Relaxed structures: GaN/Al0.125Ga0.875N on AlN(0001)

Each layer is strained to the substrate's lattice, and an alloy is one quasirandom cell.

A superlattice of the two layers (Al3Ga45N48), relaxed in r2SCAN:
96
Lattice="6.204 0 0 -3.102 5.3728 0 0 0 31.3771" pbc="T T T"
N 0 1.794 0.641
N 3.102 1.79 0.644
N -1.547 4.476 0.636
N 1.547 4.476 0.636
Ga 1.55 0.894 1.319
Ga 4.654 0.894 1.319
Ga 0 3.583 1.326
Ga 3.102 3.583 1.315
N 1.55 0.895 3.26
N 4.654 0.895 3.26
N 0 3.582 3.265
N 3.102 3.583 3.258
Ga 0 1.79 3.942
Ga 3.102 1.791 3.939
Ga -1.552 4.478 3.942
Ga 1.552 4.478 3.942
N 0 1.791 5.884
N 3.102 1.791 5.882
N -1.551 4.477 5.884
N 1.551 4.477 5.884
Ga 1.551 0.896 6.565
Ga 4.653 0.896 6.565
Ga 0 3.582 6.565
Ga 3.102 3.581 6.565
N 1.551 0.896 8.508
N 4.652 0.896 8.508
N 0 3.582 8.508
N 3.102 3.581 8.508
Ga 0 1.791 9.189
Ga 3.102 1.791 9.191
Ga -1.551 4.477 9.189
Ga 1.551 4.477 9.189
N 0 1.79 11.131
N 3.102 1.791 11.136
N -1.551 4.477 11.132
N 1.551 4.477 11.132
Ga 1.55 0.894 11.816
Ga 4.654 0.894 11.816
Ga 0 3.582 11.812
Ga 3.102 3.583 11.815
N 1.548 0.893 13.759
N 4.656 0.893 13.759
N 0 3.582 13.751
N 3.102 3.585 13.759
Ga 0 1.794 14.442
Ga 3.102 1.791 14.429
Ga -1.548 4.475 14.442
Ga 1.548 4.475 14.442
N 0 1.83 16.389
N 3.102 1.791 16.365
N -1.517 4.457 16.389
N 1.517 4.457 16.389
Ga 1.55 0.894 17.043
Ga 4.654 0.894 17.043
Al 0 3.582 17.036
Ga 3.102 3.582 17.045
N 0 3.583 18.922
N 1.552 0.895 18.982
N 4.652 0.895 18.982
N 3.102 3.581 18.987
Ga 0 1.799 19.645
Ga -1.542 4.474 19.65
Ga 1.542 4.474 19.65
Ga 3.102 1.789 19.663
N 0 1.793 21.583
N 3.102 1.788 21.604
N -1.546 4.478 21.593
N 1.546 4.478 21.593
Ga 1.546 0.896 22.277
Ga 4.658 0.896 22.277
Ga 0 3.578 22.279
Ga 3.102 3.584 22.264
N 1.514 0.914 24.225
N 4.69 0.914 24.225
N 0 3.542 24.219
N 3.102 3.586 24.202
Al 0 1.794 24.875
Ga 3.102 1.79 24.87
Ga -1.548 4.477 24.882
Ga 1.548 4.477 24.882
N 0 1.832 26.765
N 3.102 1.792 26.803
N -1.517 4.459 26.825
N 1.517 4.459 26.825
Ga 1.543 0.9 27.466
Ga 4.661 0.9 27.466
Al 0 3.575 27.457
Ga 3.102 3.585 27.477
N 0 3.578 29.344
N 1.548 0.897 29.405
N 4.656 0.897 29.405
N 3.102 3.582 29.412
Ga 0 1.8 30.078
Ga 3.102 1.79 30.082
Ga -1.542 4.473 30.071
Ga 1.542 4.473 30.071
